Relaxed structures from a DFT study of these cases:
- H2 adsorbed on a full inhibitor layer of (dimethylamino)trimethylsilane (bound by SiMe3(NMe2) → SiC5H14N* + ½ H2; 1.9 per nm²) on bare Ru(0001)
- the reaction C5H14NSi* + H2 → SiMe3(NMe2) + H* at a full inhibitor layer of (dimethylamino)trimethylsilane (bound by SiMe3(NMe2) → SiC5H14N* + ½ H2; 1.9 per nm²) on bare Ru(0001)

They can include metastable forms and reference structures, such as a clean host or a free molecule. Learned potentials proposed many of the starting structures, and made any amorphous part.

A slab (C15H42N3Ru100Si3), relaxed in r2SCAN+rVV10 with the first 50 atoms held:
163
Lattice="13.485 0 0 -6.7425 11.6784 0 0 0 27.5" pbc="T T F"
Ru 0 1.557 6
Ru 2.697 1.557 6
Ru 5.394 1.557 6
Ru 8.091 1.557 6
Ru 10.788 1.557 6
Ru -1.349 3.893 6
Ru 1.348 3.893 6
Ru 4.045 3.893 6
Ru 6.742 3.893 6
Ru 9.439 3.893 6
Ru -2.697 6.229 6
Ru 0 6.229 6
Ru 2.697 6.229 6
Ru 5.394 6.229 6
Ru 8.091 6.229 6
Ru -4.046 8.564 6
Ru -1.349 8.564 6
Ru 1.348 8.564 6
Ru 4.045 8.564 6
Ru 6.742 8.564 6
Ru -5.394 10.9 6
Ru -2.697 10.9 6
Ru 0 10.9 6
Ru 2.697 10.9 6
Ru 5.394 10.9 6
Ru 1.348 0.779 8.126
Ru 4.045 0.779 8.126
Ru 6.742 0.779 8.126
Ru 9.439 0.779 8.126
Ru 12.136 0.779 8.126
Ru 0 3.114 8.126
Ru 2.697 3.114 8.126
Ru 5.394 3.114 8.126
Ru 8.091 3.114 8.126
Ru 10.788 3.114 8.126
Ru -1.349 5.45 8.126
Ru 1.348 5.45 8.126
Ru 4.045 5.45 8.126
Ru 6.742 5.45 8.126
Ru 9.439 5.45 8.126
Ru -2.697 7.786 8.126
Ru 0 7.786 8.126
Ru 2.697 7.786 8.126
Ru 5.394 7.786 8.126
Ru 8.091 7.786 8.126
Ru -4.046 10.121 8.126
Ru -1.349 10.121 8.126
Ru 1.348 10.121 8.126
Ru 4.045 10.121 8.126
Ru 6.742 10.121 8.126
Ru 2.694 1.565 10.239
Ru 5.397 1.569 10.245
Ru 4.047 3.892 10.249
Ru 9.44 3.889 10.25
Ru -2.687 6.221 10.246
Ru -0.001 6.227 10.25
Ru -1.339 8.56 10.239
Ru 4.045 8.567 10.249
Ru 6.734 8.559 10.24
Ru 5.385 10.896 10.246
Ru 0.008 1.568 10.251
Ru 8.095 1.559 10.25
Ru 10.783 1.56 10.252
Ru -1.338 3.888 10.254
Ru 1.348 3.885 10.261
Ru 6.742 3.903 10.255
Ru 2.697 6.227 10.257
Ru 5.402 6.232 10.261
Ru 8.078 6.229 10.251
Ru -4.058 8.57 10.252
Ru 1.342 8.569 10.261
Ru -5.382 10.908 10.252
Ru -2.696 10.885 10.252
Ru 0.007 10.887 10.252
Ru 2.688 10.894 10.255
Ru 12.13 0.749 12.296
Ru 1.306 0.757 12.338
Ru 4.038 0.77 12.297
Ru 6.723 0.799 12.298
Ru 9.448 0.806 12.293
Ru 2.721 3.119 12.294
Ru 5.361 3.129 12.286
Ru 8.111 3.092 12.293
Ru 10.761 3.109 12.292
Ru 4.027 5.443 12.294
Ru -1.316 5.467 12.287
Ru 1.356 5.472 12.294
Ru 9.47 5.456 12.296
Ru -2.696 7.798 12.3
Ru -0.004 7.761 12.295
Ru 2.714 7.767 12.293
Ru 5.373 7.805 12.294
Ru 8.136 7.758 12.338
Ru -4.045 10.12 12.3
Ru 4.05 10.088 12.286
Ru 6.758 10.113 12.301
Ru -1.346 10.169 12.339
Ru 0.007 3.149 12.41
Ru 6.709 5.439 12.41
Ru 1.381 10.095 12.412
C 0.048 0.243 14.04
C 9.207 6.92 14.04
C -1.155 11.514 14.039
H 12.396 0.472 14.16
H 6.354 0.706 14.159
H 9.578 5.821 14.159
H 4.669 0.288 14.474
H -3.427 7.49 14.474
H 6.858 10.899 14.472
N 6.736 5.451 14.749
N 0.008 3.116 14.751
H 6.547 3.353 14.829
H -1.718 4.324 14.836
N 1.355 10.114 14.751
H 3.262 11.009 14.834
H 8.663 0.485 14.867
H 3.057 2.035 14.938
H 11.434 2.586 14.87
H 8.22 3.93 14.864
H 4.732 4.823 14.946
H 0.463 5.165 14.947
H -1.103 8.01 14.936
H 6.155 8.633 14.94
H 1.877 4.105 14.956
H 4.945 6.578 14.954
H 1.283 8 14.958
H 2.906 8.7 14.954
C -1.37 3.364 15.232
C 7.207 4.132 15.227
C 2.256 11.186 15.231
Si 0.626 1.493 15.295
C 0.848 4.202 15.303
C 5.375 5.638 15.301
Si 7.835 6.794 15.295
C 1.878 8.845 15.306
Si -0.36 10.387 15.294
C 2.443 1.563 15.71
C 6.869 8.334 15.713
C -1.205 8.777 15.708
H 2.791 0.53 15.815
H -2.275 8.989 15.815
H 7.59 9.152 15.821
H -1.408 3.398 16.329
H 7.196 4.08 16.324
H 2.304 11.203 16.328
H 0.825 4.199 16.403
H 5.39 5.619 16.402
H 1.883 8.869 16.406
H 2.603 2.073 16.665
H 6.346 8.216 16.667
H -0.842 8.384 16.663
H 6.831 0.662 16.817
H 12.195 0.908 16.82
H 9.294 5.418 16.815
C -0.216 1.072 16.927
C 8.62 6.271 16.925
C -0.306 11.327 16.925
H 0.221 0.143 17.303
H 9.214 7.11 17.301
H -1.331 11.414 17.3
H -0.062 1.836 17.694
H 7.882 6.027 17.694
H 0.277 10.813 17.694

A slab (C15H44N3Ru100Si3), relaxed in r2SCAN+rVV10 with the first 50 atoms held:
165
Lattice="13.485 0 0 -6.7425 11.6784 0 0 0 27.5" pbc="T T F"
Ru 0 1.557 6
Ru 2.697 1.557 6
Ru 5.394 1.557 6
Ru 8.091 1.557 6
Ru 10.788 1.557 6
Ru -1.349 3.893 6
Ru 1.348 3.893 6
Ru 4.045 3.893 6
Ru 6.742 3.893 6
Ru 9.439 3.893 6
Ru -2.697 6.229 6
Ru 0 6.229 6
Ru 2.697 6.229 6
Ru 5.394 6.229 6
Ru 8.091 6.229 6
Ru -4.046 8.564 6
Ru -1.349 8.564 6
Ru 1.348 8.564 6
Ru 4.045 8.564 6
Ru 6.742 8.564 6
Ru -5.394 10.9 6
Ru -2.697 10.9 6
Ru 0 10.9 6
Ru 2.697 10.9 6
Ru 5.394 10.9 6
Ru 1.348 0.779 8.126
Ru 4.045 0.779 8.126
Ru 6.742 0.779 8.126
Ru 9.439 0.779 8.126
Ru 12.136 0.779 8.126
Ru 0 3.114 8.126
Ru 2.697 3.114 8.126
Ru 5.394 3.114 8.126
Ru 8.091 3.114 8.126
Ru 10.788 3.114 8.126
Ru -1.349 5.45 8.126
Ru 1.348 5.45 8.126
Ru 4.045 5.45 8.126
Ru 6.742 5.45 8.126
Ru 9.439 5.45 8.126
Ru -2.697 7.786 8.126
Ru 0 7.786 8.126
Ru 2.697 7.786 8.126
Ru 5.394 7.786 8.126
Ru 8.091 7.786 8.126
Ru -4.046 10.121 8.126
Ru -1.349 10.121 8.126
Ru 1.348 10.121 8.126
Ru 4.045 10.121 8.126
Ru 6.742 10.121 8.126
Ru 0 1.568 10.246
Ru 2.696 1.558 10.224
Ru 10.777 1.558 10.246
Ru 4.043 3.894 10.24
Ru -0.005 6.219 10.239
Ru -4.055 8.549 10.246
Ru -1.338 8.57 10.24
Ru 4.04 8.566 10.249
Ru 0.018 10.904 10.231
Ru 5.403 1.561 10.251
Ru 8.092 1.559 10.25
Ru -1.335 3.887 10.261
Ru 1.342 3.877 10.258
Ru 6.737 3.905 10.254
Ru 9.441 3.896 10.258
Ru -2.697 6.224 10.257
Ru 2.699 6.226 10.252
Ru 5.399 6.225 10.259
Ru 8.083 6.229 10.255
Ru 1.35 8.57 10.25
Ru 6.741 8.553 10.26
Ru -5.39 10.902 10.259
Ru -2.692 10.903 10.252
Ru 2.694 10.891 10.252
Ru 5.379 10.893 10.251
Ru 12.119 0.749 12.299
Ru 4.045 0.796 12.327
Ru 6.723 0.793 12.303
Ru 9.44 0.794 12.286
Ru 2.707 3.122 12.282
Ru 5.363 3.107 12.313
Ru 8.113 3.096 12.286
Ru 10.758 3.12 12.294
Ru 4.008 5.44 12.286
Ru 9.476 5.438 12.282
Ru -1.355 5.459 12.289
Ru 1.368 5.455 12.29
Ru 0.036 7.725 12.279
Ru -2.631 7.801 12.317
Ru 2.698 7.758 12.285
Ru 5.365 7.791 12.308
Ru -4.028 10.119 12.287
Ru -1.352 10.091 12.304
Ru 4.023 10.105 12.288
Ru 6.719 10.12 12.298
Ru 1.292 0.762 12.367
Ru 0.003 3.142 12.416
Ru 6.744 5.436 12.396
Ru 8.111 7.787 12.353
Ru 1.337 10.125 12.394
H 2.708 0.021 13.35
H 5.378 1.552 13.415
C 0.006 0.219 14.041
H 12.357 0.433 14.173
C -1.87 9.279 14.2
H -2.137 8.185 14.304
H 6.838 10.861 14.449
H 4.768 7.849 14.479
C 8.353 7.892 14.481
H -2.699 9.842 14.65
H 8.83 0.463 14.701
H 7.829 3.497 14.656
N 6.785 5.342 14.704
N 1.169 10.236 14.699
H 7.055 0.506 14.768
N -0.038 3.067 14.754
H -1.782 4.252 14.832
H 8.866 4.927 14.85
H -4.167 7.461 14.773
H -5.117 8.939 14.821
H 11.394 2.509 14.851
H 5.452 3.709 14.863
H 0.382 5.113 14.946
H 4.671 5.297 14.889
H 3.26 10.151 14.916
H 3.021 2.051 14.962
H 1.815 4.082 14.984
H 0.66 7.16 14.982
H 2.466 8.572 14.954
C 7.906 4.485 15.138
C 1.2 11.65 15.124
C -1.424 3.294 15.224
C 5.545 4.738 15.232
Si 0.598 1.458 15.307
C 0.78 4.165 15.314
Si -0.362 9.403 15.301
C 2.377 9.609 15.277
Si 7.016 7.019 15.377
C 5.367 7.891 15.407
H 5.532 8.952 15.624
C 2.411 1.566 15.727
H 2.802 0.55 15.84
C 0.16 7.682 15.805
H -0.733 7.106 16.064
H 7.991 0.055 16.218
H 7.889 4.332 16.226
H 4.727 7.48 16.194
H -1.472 3.318 16.321
H 5.556 4.712 16.332
H 0.738 4.171 16.414
H 2.364 9.655 16.377
H -1.299 11.328 16.594
H 2.54 2.087 16.682
H 0.832 7.684 16.667
H 12.174 0.836 16.829
C -0.91 10.336 16.835
C -0.24 1.023 16.936
C 7.488 6.815 17.193
H 0.218 0.104 17.316
H 8.501 6.428 17.319
H -1.724 9.767 17.293
H -0.122 10.449 17.583
H -0.101 1.791 17.702
H 7.462 7.805 17.658
H 6.805 6.176 17.761

A slab (C15H44N3Ru100Si3), relaxed in r2SCAN+rVV10 with the first 50 atoms held:
165
Lattice="13.485 0 0 -6.7425 11.6784 0 0 0 27.5" pbc="T T F"
Ru 0 1.557 6
Ru 2.697 1.557 6
Ru 5.394 1.557 6
Ru 8.091 1.557 6
Ru 10.788 1.557 6
Ru -1.349 3.893 6
Ru 1.348 3.893 6
Ru 4.045 3.893 6
Ru 6.742 3.893 6
Ru 9.439 3.893 6
Ru -2.697 6.229 6
Ru 0 6.229 6
Ru 2.697 6.229 6
Ru 5.394 6.229 6
Ru 8.091 6.229 6
Ru -4.046 8.564 6
Ru -1.349 8.564 6
Ru 1.348 8.564 6
Ru 4.045 8.564 6
Ru 6.742 8.564 6
Ru -5.394 10.9 6
Ru -2.697 10.9 6
Ru 0 10.9 6
Ru 2.697 10.9 6
Ru 5.394 10.9 6
Ru 1.348 0.779 8.126
Ru 4.045 0.779 8.126
Ru 6.742 0.779 8.126
Ru 9.439 0.779 8.126
Ru 12.136 0.779 8.126
Ru 0 3.114 8.126
Ru 2.697 3.114 8.126
Ru 5.394 3.114 8.126
Ru 8.091 3.114 8.126
Ru 10.788 3.114 8.126
Ru -1.349 5.45 8.126
Ru 1.348 5.45 8.126
Ru 4.045 5.45 8.126
Ru 6.742 5.45 8.126
Ru 9.439 5.45 8.126
Ru -2.697 7.786 8.126
Ru 0 7.786 8.126
Ru 2.697 7.786 8.126
Ru 5.394 7.786 8.126
Ru 8.091 7.786 8.126
Ru -4.046 10.121 8.126
Ru -1.349 10.121 8.126
Ru 1.348 10.121 8.126
Ru 4.045 10.121 8.126
Ru 6.742 10.121 8.126
Ru 0.002 1.569 10.248
Ru 2.695 1.564 10.247
Ru 10.784 1.553 10.25
Ru 4.051 3.901 10.248
Ru 0.004 6.22 10.249
Ru 8.079 6.227 10.249
Ru 4.036 8.565 10.246
Ru 6.737 8.561 10.248
Ru 5.398 1.563 10.254
Ru 8.089 1.561 10.251
Ru -1.335 3.891 10.257
Ru 1.343 3.889 10.261
Ru 6.739 3.904 10.256
Ru 9.443 3.892 10.251
Ru -2.693 6.222 10.254
Ru 2.696 6.227 10.258
Ru 5.401 6.225 10.26
Ru -4.058 8.555 10.252
Ru -1.342 8.562 10.251
Ru 1.347 8.572 10.262
Ru -5.395 10.914 10.251
Ru -2.684 10.894 10.252
Ru 0.01 10.89 10.251
Ru 2.689 10.89 10.256
Ru 5.387 10.901 10.254
Ru 1.344 0.747 12.329
Ru 4.061 0.8 12.28
Ru 6.734 0.819 12.279
Ru 9.46 0.794 12.29
Ru 12.105 0.751 12.275
Ru 2.731 3.129 12.309
Ru 5.396 3.093 12.291
Ru 8.098 3.087 12.291
Ru 10.763 3.123 12.29
Ru 9.479 5.433 12.276
Ru -1.366 5.455 12.289
Ru 1.373 5.465 12.293
Ru 4.017 5.462 12.293
Ru 0.004 7.749 12.312
Ru -2.686 7.763 12.283
Ru 2.707 7.754 12.29
Ru 5.367 7.802 12.306
Ru 8.123 7.794 12.331
Ru -4.047 10.122 12.277
Ru -1.371 10.141 12.334
Ru 4.064 10.129 12.289
Ru 6.72 10.123 12.282
Ru -0.011 3.101 12.399
Ru 6.759 5.446 12.398
Ru 1.349 10.136 12.399
C 1.297 0.294 14.419
C 8.559 7.946 14.421
C -1.691 10.381 14.438
H 2.975 3.521 14.519
H 0.241 7.286 14.463
H 4.922 7.875 14.526
H 9.163 0.4 14.678
N -0.117 2.977 14.695
H 11.247 3.031 14.659
H 7.86 3.529 14.673
N 6.892 5.416 14.694
H -3.948 7.523 14.701
N 1.328 10.261 14.693
H -6.283 11.317 14.706
H -1.824 11.433 14.733
H 7.401 0.598 14.807
H 11.942 1.4 14.798
H 8.956 4.92 14.821
H -4.933 8.992 14.767
H -2.586 9.837 14.779
H -4.521 11.48 14.76
H 5.505 3.839 14.879
H 0.923 4.812 14.927
H -0.842 4.946 14.895
H 4.78 5.455 14.899
H 2.414 8.45 14.903
H 3.4 9.92 14.874
C 12.058 2.443 15.118
C 7.983 4.523 15.132
C 1.506 11.66 15.129
C 5.635 4.866 15.241
C 2.461 9.488 15.24
Si 1.196 1.888 15.34
C -0.004 4.338 15.258
Si 7.21 7.09 15.341
C -0.211 7.779 15.345
Si -0.262 9.644 15.336
C 2.786 2.864 15.388
H -1.228 7.388 15.438
C 5.588 8.012 15.396
H 3.634 2.177 15.455
H 5.78 9.086 15.477
H 8.347 0.044 16.222
H 11.943 2.499 16.209
H 7.975 4.396 16.223
H 0.373 7.425 16.203
H 2.804 3.519 16.266
H 5.653 4.846 16.341
H 5.007 7.7 16.271
H 2.469 9.518 16.34
H -0.037 4.32 16.358
H 6.113 2.069 16.595
C 0.774 1.529 17.143
C 7.719 6.893 17.146
H -0.061 0.832 17.246
C -0.345 10.124 17.157
H 6.111 2.122 17.336
H 8.732 6.501 17.257
H -0.515 11.192 17.304
H 1.649 1.051 17.595
H 7.706 7.888 17.601
H -1.198 9.597 17.595
H 0.552 2.421 17.735
H 7.042 6.263 17.73
H 0.541 9.835 17.73

A slab (C15H42N3Ru100Si3), relaxed in r2SCAN+rVV10 with the first 50 atoms held:
163
Lattice="13.485 0 0 -6.7425 11.6784 0 0 0 27.5" pbc="T T F"
Ru 0 1.557 6
Ru 2.697 1.557 6
Ru 5.394 1.557 6
Ru 8.091 1.557 6
Ru 10.788 1.557 6
Ru -1.349 3.893 6
Ru 1.348 3.893 6
Ru 4.045 3.893 6
Ru 6.742 3.893 6
Ru 9.439 3.893 6
Ru -2.697 6.229 6
Ru 0 6.229 6
Ru 2.697 6.229 6
Ru 5.394 6.229 6
Ru 8.091 6.229 6
Ru -4.046 8.564 6
Ru -1.349 8.564 6
Ru 1.348 8.564 6
Ru 4.045 8.564 6
Ru 6.742 8.564 6
Ru -5.394 10.9 6
Ru -2.697 10.9 6
Ru 0 10.9 6
Ru 2.697 10.9 6
Ru 5.394 10.9 6
Ru 1.348 0.779 8.126
Ru 4.045 0.779 8.126
Ru 6.742 0.779 8.126
Ru 9.439 0.779 8.126
Ru 12.136 0.779 8.126
Ru 0 3.114 8.126
Ru 2.697 3.114 8.126
Ru 5.394 3.114 8.126
Ru 8.091 3.114 8.126
Ru 10.788 3.114 8.126
Ru -1.349 5.45 8.126
Ru 1.348 5.45 8.126
Ru 4.045 5.45 8.126
Ru 6.742 5.45 8.126
Ru 9.439 5.45 8.126
Ru -2.697 7.786 8.126
Ru 0 7.786 8.126
Ru 2.697 7.786 8.126
Ru 5.394 7.786 8.126
Ru 8.091 7.786 8.126
Ru -4.046 10.121 8.126
Ru -1.349 10.121 8.126
Ru 1.348 10.121 8.126
Ru 4.045 10.121 8.126
Ru 6.742 10.121 8.126
Ru 2.694 1.565 10.238
Ru 10.78 1.558 10.246
Ru 4.046 3.895 10.249
Ru -2.695 6.223 10.249
Ru 0.001 6.225 10.245
Ru -1.343 8.559 10.237
Ru 6.736 8.556 10.25
Ru -5.384 10.909 10.248
Ru 0.007 10.888 10.248
Ru 5.383 10.895 10.245
Ru 0.007 1.57 10.252
Ru 5.397 1.571 10.251
Ru 8.098 1.559 10.251
Ru -1.335 3.886 10.258
Ru 1.345 3.887 10.26
Ru 6.737 3.901 10.252
Ru 9.443 3.895 10.256
Ru 2.697 6.226 10.257
Ru 5.399 6.227 10.262
Ru 8.081 6.228 10.251
Ru -4.061 8.559 10.251
Ru 1.341 8.571 10.258
Ru 4.04 8.567 10.251
Ru -2.697 10.889 10.26
Ru 2.687 10.895 10.259
Ru 12.125 0.748 12.297
Ru 1.307 0.761 12.335
Ru 4.04 0.778 12.304
Ru 6.726 0.797 12.3
Ru 9.449 0.801 12.294
Ru 2.722 3.12 12.29
Ru 5.363 3.131 12.291
Ru 8.111 3.093 12.288
Ru 10.763 3.118 12.293
Ru 4.016 5.445 12.295
Ru 9.483 5.434 12.275
Ru -1.358 5.476 12.294
Ru 1.361 5.469 12.295
Ru -2.674 7.796 12.288
Ru -0.011 7.753 12.292
Ru 2.705 7.766 12.29
Ru 5.365 7.794 12.308
Ru 8.122 7.789 12.335
Ru -4.028 10.103 12.295
Ru 4.033 10.101 12.282
Ru 6.743 10.133 12.292
Ru -1.351 10.168 12.333
Ru 0.009 3.144 12.411
Ru 6.755 5.436 12.402
Ru 1.37 10.092 12.414
C 0.051 0.213 14.028
C -1.175 11.536 14.022
H 12.401 0.443 14.157
H 6.347 0.715 14.156
H 4.65 0.323 14.449
C 8.547 7.897 14.429
H 6.864 10.862 14.455
H 7.867 3.49 14.649
H 4.944 7.872 14.557
N 0.017 3.088 14.75
N 6.887 5.372 14.709
H -3.966 7.451 14.691
H -1.706 4.3 14.848
H 8.956 4.885 14.815
H -4.906 8.942 14.78
N 1.289 10.071 14.753
H 8.685 0.412 14.905
H 3.062 2.001 14.94
H 11.443 2.563 14.885
H 5.509 3.784 14.905
H 1.891 4.073 14.94
H 4.778 5.393 14.945
H -1.256 8.046 14.934
H 1.111 7.961 14.942
H 2.767 8.578 14.927
H 3.231 10.88 14.872
H 0.478 5.135 14.961
C 7.987 4.479 15.124
C -1.358 3.339 15.242
Si 0.633 1.462 15.288
C 0.866 4.168 15.301
C 5.642 4.81 15.272
C 1.752 8.772 15.289
Si -0.423 10.395 15.288
C 2.229 11.095 15.259
Si 7.209 7.044 15.364
C 5.582 7.954 15.454
H 5.76 9.022 15.614
C 2.448 1.527 15.71
C -1.339 8.824 15.697
H 2.796 0.493 15.814
H -2.402 9.075 15.779
H 7.988 4.332 16.213
H -1.386 3.372 16.339
H 4.984 7.581 16.292
H 0.857 4.152 16.402
H 5.679 4.786 16.371
H 1.771 8.785 16.39
H 2.264 11.093 16.357
H 2.607 2.034 16.667
H -1.012 8.427 16.663
H 6.835 0.661 16.801
H 12.196 0.881 16.806
C -0.213 1.031 16.914
C -0.345 11.344 16.912
H 8.76 6.414 17.241
C 7.752 6.826 17.159
H 0.214 0.091 17.279
H -1.368 11.475 17.277
H 7.771 7.817 17.623
H -0.05 1.782 17.692
H 0.21 10.811 17.689
H 7.078 6.205 17.754

A slab (C10H29N2Ru100Si2), relaxed in r2SCAN+rVV10 with the first 50 atoms held:
143
Lattice="13.485 0 0 -6.7425 11.6784 0 0 0 27.5" pbc="T T F"
Ru 0 1.557 6
Ru 2.697 1.557 6
Ru 5.394 1.557 6
Ru 8.091 1.557 6
Ru 10.788 1.557 6
Ru -1.349 3.893 6
Ru 1.348 3.893 6
Ru 4.045 3.893 6
Ru 6.742 3.893 6
Ru 9.439 3.893 6
Ru -2.697 6.229 6
Ru 0 6.229 6
Ru 2.697 6.229 6
Ru 5.394 6.229 6
Ru 8.091 6.229 6
Ru -4.046 8.564 6
Ru -1.349 8.564 6
Ru 1.348 8.564 6
Ru 4.045 8.564 6
Ru 6.742 8.564 6
Ru -5.394 10.9 6
Ru -2.697 10.9 6
Ru 0 10.9 6
Ru 2.697 10.9 6
Ru 5.394 10.9 6
Ru 1.348 0.779 8.126
Ru 4.045 0.779 8.126
Ru 6.742 0.779 8.126
Ru 9.439 0.779 8.126
Ru 12.136 0.779 8.126
Ru 0 3.114 8.126
Ru 2.697 3.114 8.126
Ru 5.394 3.114 8.126
Ru 8.091 3.114 8.126
Ru 10.788 3.114 8.126
Ru -1.349 5.45 8.126
Ru 1.348 5.45 8.126
Ru 4.045 5.45 8.126
Ru 6.742 5.45 8.126
Ru 9.439 5.45 8.126
Ru -2.697 7.786 8.126
Ru 0 7.786 8.126
Ru 2.697 7.786 8.126
Ru 5.394 7.786 8.126
Ru 8.091 7.786 8.126
Ru -4.046 10.121 8.126
Ru -1.349 10.121 8.126
Ru 1.348 10.121 8.126
Ru 4.045 10.121 8.126
Ru 6.742 10.121 8.126
Ru 0.007 1.567 10.249
Ru 2.701 1.56 10.23
Ru 5.401 1.558 10.242
Ru 10.783 1.561 10.247
Ru 4.046 3.891 10.248
Ru 9.44 3.883 10.25
Ru -2.684 6.225 10.246
Ru -0.002 6.228 10.248
Ru -4.056 8.563 10.246
Ru 1.348 8.561 10.25
Ru 6.736 8.561 10.241
Ru 2.698 10.899 10.245
Ru 5.385 10.896 10.245
Ru 8.089 1.552 10.262
Ru -1.341 3.886 10.254
Ru 1.346 3.882 10.259
Ru 6.742 3.901 10.26
Ru 2.698 6.226 10.257
Ru 5.402 6.23 10.262
Ru 8.077 6.228 10.251
Ru -1.341 8.564 10.256
Ru 4.043 8.563 10.256
Ru -5.383 10.905 10.257
Ru -2.698 10.897 10.255
Ru 0 10.898 10.25
Ru 12.13 0.747 12.3
Ru 4.083 0.777 12.315
Ru 6.737 0.77 12.301
Ru 9.426 0.776 12.304
Ru 2.725 3.116 12.294
Ru 5.367 3.089 12.289
Ru 8.102 3.077 12.298
Ru 10.763 3.107 12.292
Ru 4.028 5.442 12.294
Ru -1.319 5.461 12.285
Ru 1.359 5.467 12.293
Ru 9.472 5.454 12.292
Ru -2.693 7.798 12.316
Ru 0.013 7.786 12.307
Ru 2.699 7.783 12.304
Ru 5.373 7.804 12.293
Ru 8.134 7.754 12.334
Ru -4.005 10.113 12.319
Ru -1.333 10.119 12.305
Ru 1.359 10.121 12.302
Ru 4.019 10.094 12.298
Ru 6.743 10.105 12.3
Ru 1.289 0.765 12.37
Ru 0.007 3.153 12.412
Ru 6.711 5.443 12.406
H -4.022 11.668 13.338
C 9.22 6.931 14.033
C 0.009 0.277 14.056
H 12.356 0.481 14.178
H 9.592 5.834 14.153
H -3.415 7.508 14.47
H 6.849 10.932 14.48
N -0.015 3.155 14.732
N 6.751 5.448 14.725
H 11.406 2.637 14.838
H 6.583 3.342 14.81
H 8.251 3.938 14.834
H -1.733 4.377 14.802
H 3.032 2.082 14.938
H 1.857 4.14 14.944
H 4.752 4.802 14.925
H 0.447 5.209 14.912
H 4.951 6.562 14.949
H 6.145 8.627 14.922
C -1.395 3.413 15.2
C 7.237 4.13 15.199
Si 0.597 1.537 15.308
C 0.825 4.247 15.278
C 5.389 5.62 15.282
Si 7.84 6.799 15.286
C 2.414 1.62 15.711
C 6.867 8.336 15.689
H 2.787 0.598 15.835
H 7.587 9.156 15.787
H -1.442 3.449 16.296
H 7.234 4.078 16.295
H 0.792 4.255 16.377
H 5.409 5.591 16.382
H 6.349 8.226 16.646
H 2.561 2.15 16.656
H 12.157 0.985 16.83
H 9.297 5.429 16.812
C -0.253 1.14 16.936
C 8.615 6.275 16.916
H 0.175 0.211 17.323
H 9.195 7.119 17.302
H -0.09 1.91 17.695
H 7.87 6.022 17.675

A slab (C10H29N2Ru100Si2), relaxed in r2SCAN+rVV10 with the first 50 atoms held:
143
Lattice="13.485 0 0 -6.7425 11.6784 0 0 0 27.5" pbc="T T F"
Ru 0 1.557 6
Ru 2.697 1.557 6
Ru 5.394 1.557 6
Ru 8.091 1.557 6
Ru 10.788 1.557 6
Ru -1.348 3.893 6
Ru 1.348 3.893 6
Ru 4.045 3.893 6
Ru 6.742 3.893 6
Ru 9.44 3.893 6
Ru -2.697 6.228 6
Ru 0 6.228 6
Ru 2.697 6.228 6
Ru 5.394 6.228 6
Ru 8.091 6.228 6
Ru -4.045 8.564 6
Ru -1.348 8.564 6
Ru 1.348 8.564 6
Ru 4.045 8.564 6
Ru 6.742 8.564 6
Ru -5.394 10.9 6
Ru -2.697 10.9 6
Ru 0 10.9 6
Ru 2.697 10.9 6
Ru 5.394 10.9 6
Ru 1.348 0.779 8.126
Ru 4.045 0.779 8.126
Ru 6.742 0.779 8.126
Ru 9.44 0.779 8.126
Ru 12.136 0.779 8.126
Ru 0 3.114 8.126
Ru 2.697 3.114 8.126
Ru 5.394 3.114 8.126
Ru 8.091 3.114 8.126
Ru 10.788 3.114 8.126
Ru -1.348 5.45 8.126
Ru 1.348 5.45 8.126
Ru 4.045 5.45 8.126
Ru 6.742 5.45 8.126
Ru 9.44 5.45 8.126
Ru -2.697 7.786 8.126
Ru 0 7.786 8.126
Ru 2.697 7.786 8.126
Ru 5.394 7.786 8.126
Ru 8.091 7.786 8.126
Ru -4.045 10.121 8.126
Ru -1.348 10.121 8.126
Ru 1.348 10.121 8.126
Ru 4.045 10.121 8.126
Ru 6.742 10.121 8.126
Ru 0.007 1.569 10.25
Ru 2.697 1.564 10.222
Ru 10.782 1.56 10.248
Ru 4.047 3.893 10.247
Ru -2.683 6.225 10.246
Ru -0.002 6.229 10.25
Ru 8.078 6.228 10.25
Ru 1.347 8.562 10.25
Ru 6.733 8.559 10.24
Ru -5.384 10.904 10.248
Ru 2.697 10.899 10.245
Ru 5.385 10.895 10.244
Ru 5.397 1.555 10.257
Ru 8.092 1.555 10.253
Ru -1.34 3.888 10.257
Ru 1.347 3.884 10.262
Ru 6.743 3.903 10.259
Ru 9.44 3.882 10.25
Ru 2.697 6.226 10.256
Ru 5.4 6.232 10.262
Ru -4.058 8.567 10.254
Ru -1.34 8.562 10.253
Ru 4.046 8.564 10.255
Ru -2.696 10.898 10.255
Ru -0.001 10.898 10.256
Ru 1.312 0.749 12.327
Ru 12.132 0.748 12.297
Ru 4.036 0.78 12.316
Ru 6.754 0.782 12.324
Ru 9.428 0.774 12.303
Ru 2.728 3.111 12.287
Ru 5.374 3.102 12.289
Ru 8.1 3.079 12.296
Ru 10.766 3.107 12.293
Ru 4.028 5.444 12.294
Ru -1.317 5.458 12.288
Ru 1.357 5.47 12.296
Ru 9.474 5.452 12.294
Ru -2.7 7.799 12.314
Ru 0.018 7.786 12.308
Ru 2.699 7.783 12.302
Ru 5.374 7.804 12.295
Ru 8.137 7.753 12.334
Ru -4.022 10.129 12.299
Ru -1.347 10.109 12.327
Ru 1.369 10.115 12.304
Ru 4.017 10.095 12.299
Ru 6.758 10.118 12.301
Ru 0.01 3.144 12.412
Ru 6.711 5.445 12.406
H 5.393 0.004 13.387
C 0.058 0.219 14.023
C 9.221 6.929 14.034
H 12.415 0.46 14.167
H 9.597 5.832 14.155
H -3.415 7.507 14.47
H 6.869 10.875 14.459
N 0.037 3.087 14.731
N 6.746 5.451 14.725
H 3.105 2.071 14.839
H 6.558 3.346 14.808
H 8.231 3.926 14.835
H 11.472 2.522 14.872
H 1.894 4.104 14.931
H -1.707 4.267 14.85
H 4.741 4.823 14.921
H 0.463 5.145 14.95
H 4.954 6.58 14.947
H 6.158 8.63 14.936
C -1.34 3.307 15.23
C 7.218 4.128 15.199
Si 0.692 1.469 15.264
C 0.866 4.183 15.286
C 5.384 5.635 15.28
Si 7.843 6.793 15.29
H 2.91 0.527 15.639
C 2.522 1.551 15.604
C 6.879 8.332 15.702
H 7.602 9.148 15.806
H -1.364 3.33 16.327
H 7.213 4.074 16.295
H 0.853 4.165 16.386
H 5.401 5.605 16.38
H 2.708 2.018 16.576
H 6.359 8.219 16.658
H 12.317 0.868 16.848
H 9.294 5.404 16.805
C -0.093 1.046 16.918
C 8.621 6.257 16.915
H 0.368 0.124 17.285
H 9.21 7.094 17.3
H 0.08 1.815 17.675
H 7.876 6.008 17.676
